Relaxed structures from a DFT study of an interstitial N2 molecule in amorphous In-Zn oxide (In:Zn = 1:2)

They can include metastable forms and reference structures, such as a clean host or a free molecule. Learned potentials proposed many of the starting structures, and made any amorphous part.

A periodic cell (In24N2O84Zn48), relaxed in r2SCAN:
158
Lattice="12.5277 0 0 0 12.5277 0 0 0 12.5277" pbc="T T T"
O 10.928 12.066 0.015
In 5.371 0.983 0.298
Zn 10.332 2.517 0.299
O 2.276 6.832 0.275
O 8.93 6.565 0.355
Zn 4.058 7.938 0.439
O 5.361 3.314 0.552
O 6.723 8.548 0.728
O 7.369 1.326 0.874
O 9.032 3.853 0.969
O 1.396 12.087 0.979
In 3.133 2.953 1.149
O 3.54 9.852 1.245
O 8.37 11.297 1.228
Zn 5.11 5.47 1.406
Zn 12.06 0.103 1.467
N 12.282 7.741 1.56
In 1.428 9.963 1.564
Zn 10.137 10.398 1.669
In 7.137 3.27 1.822
N 11.208 7.753 1.786
O 11.214 1.787 1.883
O 0.179 5.167 1.866
O 4.168 1.182 2.087
Zn 0.003 3.241 2.056
Zn 8.913 5.617 2.09
O 3.566 4.631 2.278
O 6.898 5.403 2.267
In 2.195 6.31 2.343
O 4.34 7.184 2.34
Zn 2.443 0.365 2.368
O 1.599 2.212 2.44
Zn 7.676 8.659 2.364
O 12.042 10.769 2.435
In 7.984 0.302 2.623
O 1.95 8.456 2.993
Zn 3.955 8.941 3.104
O 9.3 9.35 3.139
O 8.436 2.324 3.345
O 6.204 12.28 3.394
O 5.824 3.132 3.62
Zn 5.861 6.505 3.634
O 9.751 12.394 3.597
O 9.948 5.871 3.662
O 6.624 8.226 3.853
In 12.077 5.412 4.003
Zn 10.27 7.902 3.979
In 4.95 1.29 4.137
In 10.407 1.892 4.115
O 12.03 3.271 4.066
Zn 4.114 4.149 4.088
O 1.675 5.518 4.224
O 1.81 12.457 4.15
In 12.32 11.32 4.434
Zn 9.226 10.81 4.541
In 1.132 1.962 4.604
O 12.045 7.531 4.59
Zn 5.808 10.914 4.66
Zn 1.258 8.413 4.787
O 4.289 9.698 4.849
O 3.296 2.554 4.971
In 7.482 3.169 5.023
O 4.588 5.817 5.076
O 11.851 0.69 5.24
O 7.385 5.237 5.377
Zn 7.594 8.616 5.437
O 1.096 10.167 5.517
O 7.547 10.624 5.545
O 4.592 12.322 5.573
O 9.309 7.804 5.68
In 2.814 11.271 5.726
O 9.469 3.117 5.848
Zn 2.676 5.839 5.831
O 10.732 10.533 5.751
In 9.357 5.66 5.899
O 11.427 5.343 6.116
O 6.329 1.907 6.179
O 1.692 7.38 6.468
O 0.916 2.601 6.639
In 5.962 6.142 6.632
Zn 12.302 7.052 6.563
Zn 4.788 8.965 6.716
Zn 10.188 9.029 6.889
Zn 11.114 12.145 6.875
O 6.51 8.12 6.967
In 2.977 2.643 7.075
Zn 11.938 3.786 7.1
Zn 5.214 0.476 7.236
O 9.401 0.221 7.439
O 2.929 4.721 7.426
O 2.495 0.357 7.498
O 3.378 10.013 7.455
In 7.936 11.354 7.485
Zn 9.425 2.131 7.563
Zn 6.282 2.988 7.817
O 8.863 6.222 7.949
O 11.515 8.111 8
O 0.125 11.694 8.04
O 4.258 7.343 8.14
Zn 2.414 8.14 8.057
O 4.604 2.059 8.242
O 6.038 4.879 8.222
O 8.818 9.636 8.171
In 0.63 1.23 8.37
O 11.273 2.306 8.383
O 6.146 11.787 8.36
Zn 7.915 7.901 8.648
O 8.008 2.854 8.725
O 12.193 4.955 8.751
Zn 4.169 5.45 8.824
Zn 12.101 9.873 8.765
In 2.242 11.136 8.781
Zn 1.546 4.839 8.92
Zn 8.04 4.855 9.088
O 1.918 2.792 9.328
In 10.793 6.518 9.308
O 1.351 9.221 9.293
Zn 4.827 8.14 9.811
Zn 11.174 3.514 9.901
O 2.287 6.336 9.91
O 11.011 10.829 10.045
O 9.816 4.813 10.132
Zn 9.322 9.858 10.12
In 3.892 2.191 10.167
O 9.406 7.862 10.218
O 6.676 8.285 10.184
Zn 6.241 12.094 10.215
Zn 7.87 1.997 10.429
O 4.171 4.252 10.374
O 3.071 11.74 10.536
Zn 11.119 0.217 10.648
O 0.423 0.893 10.58
O 6.007 1.502 10.748
O 8.086 11.34 10.781
O 7.341 5.071 10.949
In 1.453 7.949 11.079
O 9.56 1.53 11.205
Zn 0.959 2.724 11.162
O 3.64 8.731 11.152
O 12.013 6.792 11.302
Zn 5.714 4.339 11.475
Zn 3.049 5.461 11.551
Zn 1.845 0.086 11.718
O 11.76 3.497 11.785
In 7.124 7.029 11.803
Zn 9.11 4.835 11.866
Zn 11.565 10.299 11.857
Zn 3.83 10.527 11.897
O 3.316 1.513 12.037
Zn 10.307 7.628 11.979
O 5.546 11.506 12.009
O 5.094 6.288 12.167
O 0.724 9.551 12.203
O 1.875 4.012 12.277
In 7.235 10.253 12.33
Zn 8.973 12.505 12.284
Zn 0.119 5.243 12.409
O 9.923 9.427 12.496

A periodic cell (In24N2O84Zn48), relaxed in HSE06:
158
Lattice="12.5277 0 0 0 12.5277 0 0 0 12.5277" pbc="T T T"
O 9.981 9.427 0
In 5.355 1.019 0.28
Zn 10.325 2.525 0.296
O 2.271 6.819 0.28
O 8.911 6.584 0.373
Zn 4.038 7.927 0.442
O 5.35 3.351 0.546
O 6.748 8.578 0.718
O 7.312 1.35 0.904
O 9.008 3.854 0.954
O 1.413 12.087 0.973
In 3.13 2.961 1.152
O 8.388 11.329 1.224
O 3.53 9.857 1.253
Zn 5.102 5.455 1.398
Zn 12.073 0.11 1.457
N 12.281 7.738 1.53
In 1.426 9.971 1.555
Zn 10.15 10.396 1.685
In 7.121 3.274 1.833
N 11.232 7.732 1.822
O 11.218 1.79 1.875
O 0.173 5.166 1.873
O 4.167 1.194 2.072
Zn 0.008 3.236 2.071
Zn 8.895 5.594 2.098
O 3.562 4.627 2.291
O 6.877 5.391 2.288
In 2.191 6.302 2.342
O 4.314 7.187 2.345
Zn 2.442 0.373 2.366
O 1.608 2.216 2.442
Zn 7.699 8.653 2.359
O 12.061 10.788 2.445
In 7.979 0.327 2.612
O 1.921 8.458 2.973
Zn 3.916 8.958 3.096
O 9.308 9.358 3.147
O 8.452 2.337 3.325
O 6.216 12.287 3.399
O 5.844 3.099 3.643
Zn 5.81 6.544 3.603
O 9.72 12.411 3.605
O 9.947 5.869 3.663
O 6.649 8.215 3.842
In 12.071 5.405 4.003
Zn 10.261 7.899 3.992
In 4.94 1.278 4.115
In 10.416 1.877 4.115
O 12.041 3.259 4.071
Zn 4.151 4.13 4.086
O 1.66 5.552 4.219
O 1.832 12.469 4.158
In 12.343 11.316 4.436
Zn 9.236 10.82 4.548
In 1.139 1.954 4.606
O 12.031 7.515 4.605
Zn 5.816 10.928 4.67
Zn 1.236 8.4 4.777
O 4.299 9.701 4.842
O 3.302 2.551 4.975
In 7.524 3.107 5.032
O 4.609 5.804 5.078
O 11.864 0.67 5.222
O 7.444 5.152 5.422
Zn 7.574 8.627 5.442
O 1.126 10.17 5.483
O 7.553 10.628 5.558
O 4.591 12.336 5.566
O 9.291 7.812 5.684
O 10.749 10.528 5.748
In 2.831 11.27 5.724
O 9.502 2.997 5.838
Zn 2.682 5.846 5.821
In 9.369 5.694 5.898
O 11.408 5.322 6.104
O 6.364 1.903 6.212
O 1.685 7.376 6.466
O 0.921 2.588 6.637
In 6.015 6.097 6.594
Zn 12.3 7.027 6.57
Zn 4.746 8.916 6.707
O 6.481 8.072 6.94
Zn 10.18 9.03 6.891
Zn 11.123 12.139 6.869
In 2.975 2.642 7.067
Zn 11.921 3.762 7.091
Zn 5.229 0.491 7.23
O 2.915 4.714 7.413
O 3.372 10.032 7.446
O 9.417 0.176 7.496
O 2.491 0.362 7.51
In 7.937 11.343 7.494
Zn 9.427 2.087 7.58
Zn 6.291 2.989 7.837
O 8.869 6.22 7.948
O 11.507 8.104 7.997
Zn 2.386 8.142 8.06
O 0.132 11.705 8.058
O 4.591 2.072 8.24
O 6.03 4.884 8.204
O 4.224 7.368 8.15
O 8.8 9.625 8.171
In 0.647 1.237 8.375
O 11.288 2.296 8.398
O 6.166 11.809 8.36
Zn 7.907 7.89 8.64
O 8.023 2.859 8.738
O 12.178 4.971 8.726
Zn 4.167 5.461 8.783
Zn 12.105 9.869 8.772
In 2.238 11.138 8.773
Zn 1.533 4.846 8.905
Zn 8.054 4.856 9.093
O 1.917 2.806 9.333
In 10.791 6.529 9.318
O 1.349 9.227 9.301
Zn 4.818 8.141 9.817
Zn 11.174 3.538 9.891
O 2.255 6.34 9.915
O 10.997 10.816 10.04
O 9.822 4.833 10.145
Zn 9.305 9.849 10.127
In 3.892 2.237 10.159
O 9.407 7.861 10.226
O 6.667 8.25 10.161
Zn 6.229 12.104 10.217
Zn 7.876 2 10.44
O 4.172 4.284 10.359
O 3.05 11.716 10.532
Zn 11.147 0.21 10.621
O 0.438 0.902 10.57
O 6.005 1.514 10.742
O 8.054 11.302 10.809
O 7.337 5.104 10.941
In 1.452 7.947 11.083
O 9.553 1.508 11.22
Zn 0.959 2.731 11.162
O 3.633 8.722 11.161
O 12.013 6.796 11.303
Zn 5.706 4.386 11.47
Zn 3.024 5.459 11.535
Zn 1.855 0.097 11.708
O 11.762 3.5 11.777
In 7.128 7.059 11.798
Zn 11.587 10.293 11.844
Zn 9.086 4.866 11.87
Zn 3.805 10.519 11.896
O 3.322 1.538 12.014
Zn 10.298 7.631 11.984
O 5.509 11.536 12.016
O 5.115 6.31 12.182
O 0.749 9.549 12.2
Zn 9.038 12.439 12.243
O 1.88 4.007 12.288
Zn 0.112 5.241 12.415
In 7.171 10.324 12.395
O 10.977 12.067 12.516

A periodic cell (In24O84Zn48), relaxed in r2SCAN:
156
Lattice="12.5277 0 0 0 12.5277 0 0 0 12.5277" pbc="T T T"
O 10.033 9.338 0.105
In 5.314 0.992 0.294
Zn 10.274 2.473 0.296
O 2.233 6.804 0.264
O 8.943 6.542 0.422
Zn 4.027 7.904 0.417
O 5.318 3.299 0.532
O 6.734 8.503 0.692
O 7.304 1.294 0.896
O 8.979 3.809 0.981
O 1.354 12.056 0.969
In 3.089 2.947 1.145
O 3.473 9.821 1.243
O 8.389 11.276 1.256
Zn 5.09 5.489 1.384
Zn 12.028 0.096 1.462
In 1.348 9.922 1.565
Zn 10.163 10.349 1.73
In 7.078 3.243 1.828
O 11.166 1.767 1.888
O 0.108 5.204 1.865
Zn 12.47 3.246 2.048
O 4.11 1.171 2.086
Zn 8.864 5.564 2.119
O 3.541 4.629 2.257
O 6.848 5.37 2.299
In 2.128 6.279 2.33
O 4.282 7.178 2.333
Zn 7.717 8.528 2.316
Zn 2.381 0.354 2.359
O 1.542 2.212 2.424
O 12.021 10.771 2.465
In 7.955 0.284 2.636
O 1.839 8.393 2.955
Zn 3.872 8.93 3.079
O 9.294 9.277 3.14
O 8.399 2.3 3.353
O 6.162 12.24 3.376
O 5.782 3.094 3.631
Zn 5.781 6.51 3.625
O 9.713 12.363 3.626
O 9.912 5.849 3.671
O 6.614 8.2 3.801
In 12.037 5.401 4
Zn 10.267 7.858 3.958
In 4.903 1.252 4.124
In 10.367 1.87 4.129
O 11.984 3.257 4.056
Zn 4.071 4.124 4.068
O 1.639 5.458 4.216
O 1.77 12.461 4.155
Zn 9.198 10.759 4.54
In 12.287 11.319 4.46
In 1.093 1.967 4.599
O 12.016 7.503 4.588
Zn 5.777 10.873 4.646
Zn 1.21 8.394 4.776
O 4.239 9.673 4.823
O 3.258 2.531 4.965
In 7.446 3.141 5.031
O 4.536 5.794 5.061
O 11.809 0.68 5.268
O 7.351 5.198 5.418
Zn 7.566 8.57 5.393
O 1.075 10.149 5.504
O 7.515 10.584 5.541
O 4.574 12.294 5.578
O 9.283 7.779 5.677
In 2.783 11.266 5.723
Zn 2.621 5.807 5.824
O 10.696 10.509 5.772
O 9.435 3.079 5.86
In 9.318 5.646 5.913
O 11.383 5.322 6.118
O 6.309 1.886 6.201
O 1.635 7.354 6.455
O 0.874 2.599 6.639
In 5.891 6.104 6.627
Zn 12.252 7.021 6.588
Zn 4.733 8.935 6.696
O 6.458 8.086 6.91
Zn 10.149 8.997 6.895
Zn 11.061 12.126 6.894
In 2.94 2.616 7.07
Zn 11.883 3.77 7.111
Zn 5.222 0.458 7.234
O 2.889 4.697 7.42
O 3.334 9.997 7.445
O 9.354 0.184 7.486
O 2.431 0.335 7.48
In 7.907 11.295 7.49
Zn 9.373 2.098 7.575
Zn 6.24 2.978 7.831
O 8.833 6.213 7.977
Zn 2.363 8.133 8.031
O 11.452 8.072 8.034
O 4.201 7.322 8.101
O 0.063 11.671 8.073
O 4.563 2.028 8.239
O 5.99 4.867 8.237
O 8.784 9.579 8.199
In 0.587 1.218 8.361
O 11.228 2.288 8.389
O 6.123 11.754 8.369
Zn 7.822 7.869 8.571
O 7.966 2.839 8.74
O 12.138 4.949 8.761
Zn 4.111 5.438 8.828
Zn 12.036 9.843 8.79
In 2.182 11.115 8.77
Zn 1.493 4.815 8.907
Zn 8.003 4.832 9.104
O 1.881 2.778 9.329
O 1.298 9.194 9.282
In 10.713 6.511 9.36
Zn 4.754 8.099 9.799
Zn 11.142 3.498 9.908
O 2.26 6.305 9.896
O 6.603 8.228 10.079
O 10.913 10.77 10.058
In 3.862 2.186 10.167
O 9.78 4.782 10.158
Zn 9.23 9.766 10.177
Zn 6.205 12.052 10.226
Zn 7.822 1.968 10.44
O 4.138 4.243 10.386
O 9.298 7.792 10.379
O 2.998 11.71 10.532
Zn 11.081 0.175 10.615
O 0.374 0.877 10.562
O 5.963 1.46 10.741
O 8.014 11.25 10.849
O 7.329 5.069 10.963
In 1.422 7.915 11.065
O 3.584 8.709 11.139
O 9.506 1.479 11.208
Zn 0.913 2.704 11.159
O 11.998 6.755 11.302
Zn 5.68 4.395 11.488
Zn 2.997 5.431 11.548
Zn 1.79 0.082 11.712
In 7.224 7.075 11.706
O 11.712 3.465 11.802
Zn 9.083 4.818 11.899
Zn 11.544 10.274 11.853
Zn 3.73 10.504 11.898
O 3.26 1.505 12.028
O 5.441 11.508 12.023
Zn 10.396 7.57 12.123
O 5.11 6.313 12.152
O 0.677 9.477 12.216
O 1.817 3.996 12.281
Zn 8.983 12.429 12.274
Zn 0.073 5.222 12.418
In 7.096 10.316 12.465
O 10.933 12.051 12.517
